Relaxed point defects in P2O3 (P21)

Each is one defect in a periodic cell, named by the atoms that it adds and removes. Nearby atoms may have rearranged, and its site needn't be the most stable one. Unless it was free, the lattice is the bulk crystal's, which may come from another functional.

One interstitial P atom (O120P81, charge -3), relaxed in r2SCAN+rVV10:
201
Lattice="9.7893 -6.8014 -0.3229 9.7893 6.8014 -0.3229 -0.8566 0 21.712" pbc="T T T"
P 13.454 -1.136 -0.253
O 11.004 -3.023 -0.17
O 11.007 3.781 -0.162
O 6.115 -3.021 0.009
P 8.56 -1.144 -0.042
O 6.116 3.777 -0.018
P 8.562 5.658 -0.049
P 3.667 -1.144 0.117
O 15.903 1.265 0.301
O 11.028 -5.541 0.462
O 11.051 1.266 0.455
O 17.152 -1.162 0.632
O 6.128 1.259 0.617
O 14.718 -1.152 0.666
O 12.255 -1.149 0.748
P 15.937 -2.106 0.949
O 9.823 -1.159 0.881
O 9.821 5.641 0.874
O 4.934 -1.152 1.032
O 7.366 -1.159 0.964
P 11.058 -2.102 1.117
O 2.462 -1.155 1.112
P 11.048 4.693 1.137
O 13.502 -3.851 1.232
P 6.156 -2.106 1.307
O 8.643 -3.852 1.435
O 8.568 2.914 1.411
O 13.505 3.06 1.361
O 11.137 -2.698 2.425
O 11.084 4.074 2.435
O 6.199 -2.718 2.608
O 6.157 4.092 2.579
O 17.228 1.472 2.731
P 13.547 2.432 2.684
P 8.687 -4.388 2.804
O 14.782 1.489 2.836
P 8.618 2.385 2.783
O 12.329 1.483 2.915
P 3.76 2.384 2.908
O 9.9 -5.382 3
O 9.88 1.445 2.955
O 7.418 1.397 3.076
O 4.992 1.461 3.13
O 13.576 -0.977 3.209
O 2.538 1.472 3.219
O 3.775 -1.112 3.544
O 8.725 5.749 3.527
O 8.62 -1.038 3.591
O 13.605 -3.446 3.798
P 16.06 1.391 3.788
P 11.11 1.379 3.941
P 11.145 -5.344 3.982
O 8.767 -3.497 4.02
O 8.63 3.287 3.991
O 13.587 3.286 3.997
O 16.047 -0.147 4.07
P 6.242 1.444 4.138
O 11.151 -0.157 4.231
P 13.609 -1.957 4.272
P 8.849 4.797 4.634
P 3.81 -1.979 4.707
P 8.578 -1.998 4.697
O 6.221 0.005 4.694
O 1.398 0.013 4.848
O 16.072 2.277 4.919
O 11.185 -4.292 4.969
O 11.156 2.272 5.066
O 6.269 2.499 5.122
O 12.443 -1.942 5.301
O 14.816 -1.907 5.256
P 16.111 -1 5.421
O 10.027 -1.955 5.486
O 7.448 4.812 5.501
P 11.202 -0.997 5.591
O 9.888 4.666 5.63
O 2.636 -1.858 5.74
O 5.046 -1.859 5.667
O 7.606 -2.154 5.756
P 5.505 -0.373 6.157
P 2.2 -0.376 6.261
P 3.862 0.923 6.484
O 16.1 -0.237 6.648
O 11.374 -0.223 6.8
O 6.472 -0.294 7.244
O 1.312 -0.306 7.413
P 18.641 -0.349 9.094
P 17.203 1.371 9.197
P 13.763 -0.35 9.293
P 12.354 -2.088 9.367
P 8.829 -0.358 9.384
P 12.335 1.38 9.372
P 13.811 3.045 9.405
P 12.345 4.72 9.387
P 8.883 -3.757 9.496
P 7.393 -2.086 9.499
P 7.405 1.38 9.526
P 8.889 3.042 9.525
P 7.426 4.728 9.517
P 4.017 -0.382 9.659
P 2.58 1.365 9.666
P 4.05 3.044 9.713
P 14.842 -0.358 11.283
P 16.321 1.309 11.273
P 11.378 -2.025 11.396
P 9.894 -0.355 11.389
P 11.379 1.307 11.418
P 11.4 4.766 11.431
P 9.97 -3.761 11.481
P 9.961 3.046 11.509
P 6.54 -2.035 11.594
P 6.527 1.326 11.608
P 6.535 4.773 11.589
P 5.111 -3.758 11.704
P 0.147 -0.353 11.725
P 5.061 -0.357 11.671
P 1.62 1.317 11.716
P 5.096 3.056 11.711
O 12.358 -3.674 14.033
O 12.366 3.147 14.046
O 7.491 -3.655 14.212
O 7.46 3.154 14.218
P 12.397 -4.416 15.258
P 12.4 2.396 15.267
P 7.512 -4.408 15.432
O 13.631 1.419 15.444
O 16.071 1.429 15.352
P 7.501 2.396 15.434
O 11.176 -5.388 15.522
O 11.176 1.425 15.517
O 8.735 -5.394 15.616
O 8.736 1.421 15.601
O 17.316 -1.119 15.681
O 6.282 1.418 15.686
O 12.418 -1.116 15.819
O 3.841 1.411 15.763
O 7.522 -1.118 16.001
O 2.627 -1.114 16.167
P 14.888 1.392 16.394
P 9.994 -5.418 16.564
O 12.442 -3.57 16.604
P 9.99 1.391 16.555
O 12.443 3.232 16.619
P 5.093 1.385 16.72
O 7.551 -3.571 16.784
O 14.908 -0.11 16.83
O 7.546 3.229 16.788
P 12.454 -2.03 16.931
O 10.004 -0.111 16.99
P 7.56 -2.032 17.114
P 7.561 4.769 17.117
O 5.112 -0.115 17.162
P 2.665 -2.031 17.278
O 0.22 -0.116 17.328
O 14.923 2.399 17.423
O 10.029 -4.406 17.588
O 10.022 2.398 17.584
O 5.124 2.395 17.747
O 11.255 -1.967 17.948
O 13.718 -1.966 17.867
O 8.824 -1.966 18.05
O 11.257 4.829 17.975
O 6.362 -1.97 18.133
P 14.941 -1.017 18.118
O 6.36 4.834 18.133
O 8.824 4.83 18.054
O 3.929 -1.971 18.214
P 10.052 -1.017 18.278
O 17.391 0.707 18.328
P 10.05 5.779 18.293
P 5.155 -1.021 18.45
O 12.504 0.736 18.46
O 7.614 0.701 18.65
O 2.709 0.703 18.808
O 14.973 -0.412 19.431
O 10.103 -0.412 19.59
O 5.197 -0.415 19.762
P 12.545 1.322 19.796
O 0.3 -0.418 19.929
P 7.647 -5.5 19.984
P 7.652 1.297 19.981
O 13.779 2.262 20.015
O 11.325 -4.558 20.101
P 2.753 1.299 20.14
O 11.325 2.26 20.09
O 8.882 -4.557 20.182
O 8.883 2.245 20.184
O 6.431 -4.554 20.269
O 3.988 2.243 20.338
O 6.431 2.239 20.256
O 12.561 -2.079 20.368
O 7.668 -2.084 20.576
O 7.668 4.72 20.568
O 2.776 -2.089 20.739
O 17.476 0.377 20.913
O 12.585 0.385 21.039
P 15.03 2.276 20.994
P 10.141 2.275 21.149
P 10.137 -4.534 21.153
O 7.694 0.375 21.236
P 5.244 2.266 21.308
O 2.795 0.374 21.392

P in place of one O atom (O119P81, charge -3), loosely relaxed in r2SCAN+rVV10:
200
Lattice="9.7893 -6.8014 -0.3229 9.7893 6.8014 -0.3229 -0.8566 0 21.712" pbc="T T T"
O 10.979 3.848 -0.243
P 13.387 -1.026 -0.105
O 6.213 3.74 -0.107
P 8.405 5.621 -0.063
O 6.119 -2.972 -0.049
P 3.637 -1.106 0.004
P 8.633 -1.145 0.016
O 11.011 -5.113 0.166
O 15.958 1.384 0.333
O 6.16 1.25 0.523
O 11.023 1.406 0.496
O 17.089 -1.276 0.629
O 14.757 -1.023 0.733
O 9.765 5.69 0.833
O 12.256 -0.978 0.913
P 13.649 -3.631 0.962
P 15.596 -2.36 1.023
O 2.428 -1.07 1.016
O 4.869 -1.142 0.978
O 7.326 -1.095 0.984
O 9.77 -1.118 0.997
P 10.997 4.784 1.02
P 6.139 -2.046 1.223
O 13.503 2.983 1.241
O 8.649 2.914 1.415
O 8.604 -3.692 1.518
P 11.132 -2.292 1.451
O 11.116 4.18 2.345
O 6.123 -2.662 2.548
P 13.577 2.422 2.571
O 6.336 4.14 2.709
P 8.697 -4.303 2.819
O 14.821 1.499 2.833
P 8.695 2.421 2.769
O 9.966 -5.202 3.043
O 11.115 -2.219 2.954
O 12.381 1.485 2.958
O 7.509 -5.277 3.149
O 9.923 1.486 3.074
P 3.909 2.542 3.138
O 7.478 1.523 3.19
O 2.624 1.631 3.401
O 13.665 -0.892 3.484
O 8.768 5.963 3.466
O 3.862 -0.9 3.595
O 8.662 -0.863 3.621
O 5.052 1.528 3.604
P 16.065 1.463 3.79
O 13.619 3.378 3.825
P 11.188 -5.275 4.037
P 11.193 1.479 3.988
O 8.799 3.418 3.985
O 8.719 -3.411 4.123
O 13.691 -3.402 4.204
O 16.097 -0.067 4.161
P 6.41 1.464 4.347
O 11.213 -0.022 4.438
P 8.776 4.902 4.437
P 13.669 -1.884 4.526
P 3.882 -1.934 4.596
P 8.776 -1.923 4.585
O 6.397 -0.088 4.643
O 1.425 -0.036 4.642
O 11.252 2.443 5.062
O 11.145 -4.45 5.221
O 6.266 -4.429 5.234
O 10.015 4.922 5.435
O 14.931 -1.785 5.508
P 16.225 -0.89 5.499
O 6.628 2.319 5.491
O 7.584 4.888 5.475
O 5.123 -1.963 5.574
O 2.697 -1.893 5.645
O 10.023 -1.892 5.552
O 12.501 -1.794 5.595
O 7.607 -1.951 5.681
P 11.222 -0.884 5.745
P 6.352 -1.025 5.896
P 1.475 -0.936 5.932
O 16.445 -0.146 6.715
O 11.173 -0.165 6.995
O 6.281 -0.4 7.193
O 1.547 -0.275 7.211
P 18.583 -0.354 9.212
P 17.15 1.375 9.311
P 13.682 -0.364 9.352
P 13.724 -3.759 9.455
P 12.249 -2.084 9.455
P 8.776 -0.37 9.522
P 12.269 1.381 9.456
P 13.736 3.052 9.47
P 12.251 4.72 9.463
P 7.354 -2.094 9.639
P 7.357 1.371 9.608
P 8.833 3.041 9.619
P 7.365 4.724 9.619
P 8.832 -3.761 9.652
P 3.888 -0.361 9.686
P 2.464 1.372 9.791
P 14.755 -0.355 11.342
P 16.229 1.312 11.366
P 11.339 -2.023 11.516
P 9.857 -0.355 11.502
P 11.33 1.309 11.498
P 11.337 4.763 11.522
P 9.916 -3.749 11.63
P 9.908 3.041 11.606
P 6.435 -2.028 11.692
P 4.963 -0.347 11.672
P 6.439 1.315 11.665
P 6.438 4.766 11.674
P 5.01 -3.757 11.787
P 0.075 -0.36 11.846
P 1.544 1.313 11.843
P 5.012 3.043 11.764
O 12.413 -3.695 14.049
O 12.303 2.98 14.009
O 7.314 -3.711 14.227
O 7.536 3.024 14.186
P 12.413 -4.459 15.269
P 12.372 2.281 15.267
P 7.45 -4.468 15.445
O 13.63 1.341 15.424
O 16.065 1.318 15.4
P 7.529 2.303 15.434
O 8.716 -5.423 15.477
O 11.168 1.304 15.542
O 8.734 1.31 15.631
O 6.275 1.358 15.628
O 3.839 1.344 15.745
O 1.387 1.359 15.74
O 12.385 -1.214 15.872
O 7.449 5.591 15.944
O 2.65 -1.212 16.049
O 7.566 -1.22 16.01
P 9.972 -5.453 16.444
P 14.858 1.303 16.426
O 12.426 -3.655 16.628
P 9.988 1.264 16.604
O 12.428 3.168 16.569
P 5.105 1.314 16.695
O 7.552 -3.652 16.792
O 7.539 3.163 16.757
O 14.833 -0.191 16.857
P 12.431 -2.109 17.003
O 10.007 -0.23 17.022
P 7.581 -2.104 17.15
O 5.152 -0.184 17.119
P 7.517 4.712 17.086
P 2.667 -2.084 17.199
O 0.181 -0.14 17.238
O 10.003 -4.391 17.409
O 14.879 2.348 17.413
O 10.026 2.315 17.586
O 5.146 2.346 17.694
O 13.708 -2.062 17.909
O 11.235 4.795 17.856
O 11.255 -2.045 18.036
O 8.812 4.788 17.969
O 3.92 -2.029 18.141
O 6.346 -2.048 18.115
O 8.808 -2.037 18.119
O 6.335 4.756 18.113
P 14.925 -1.092 18.158
O 17.17 0.518 18.242
P 10.033 5.742 18.205
P 5.147 -1.084 18.422
P 10.046 -1.097 18.376
O 12.514 0.719 18.496
O 2.869 0.548 18.631
O 7.648 0.64 18.597
O 14.947 -0.487 19.465
O 10.095 -0.311 19.582
O 11.345 -4.68 19.685
O 5.189 -0.482 19.732
O 8.824 -4.739 19.793
O 0.311 -0.455 19.833
P 12.543 1.332 19.821
P 7.576 -5.61 19.859
P 2.787 1.244 19.923
P 7.68 1.243 19.93
O 13.779 2.286 20.004
O 6.448 2.189 20.14
O 8.886 2.241 20.127
O 11.318 2.293 20.064
O 6.412 -4.574 20.197
O 4.017 2.199 20.197
O 12.609 -1.926 20.466
O 7.688 4.71 20.528
O 10.093 -2.8 20.55
O 7.565 -2.067 20.634
P 10.1 -4.251 20.698
O 2.743 -2.108 20.679
O 17.399 0.352 20.846
P 15.053 2.309 20.944
O 12.578 0.499 21.116
P 10.124 2.32 21.1
O 2.794 0.374 21.234
O 7.722 0.381 21.204
P 5.264 2.243 21.187
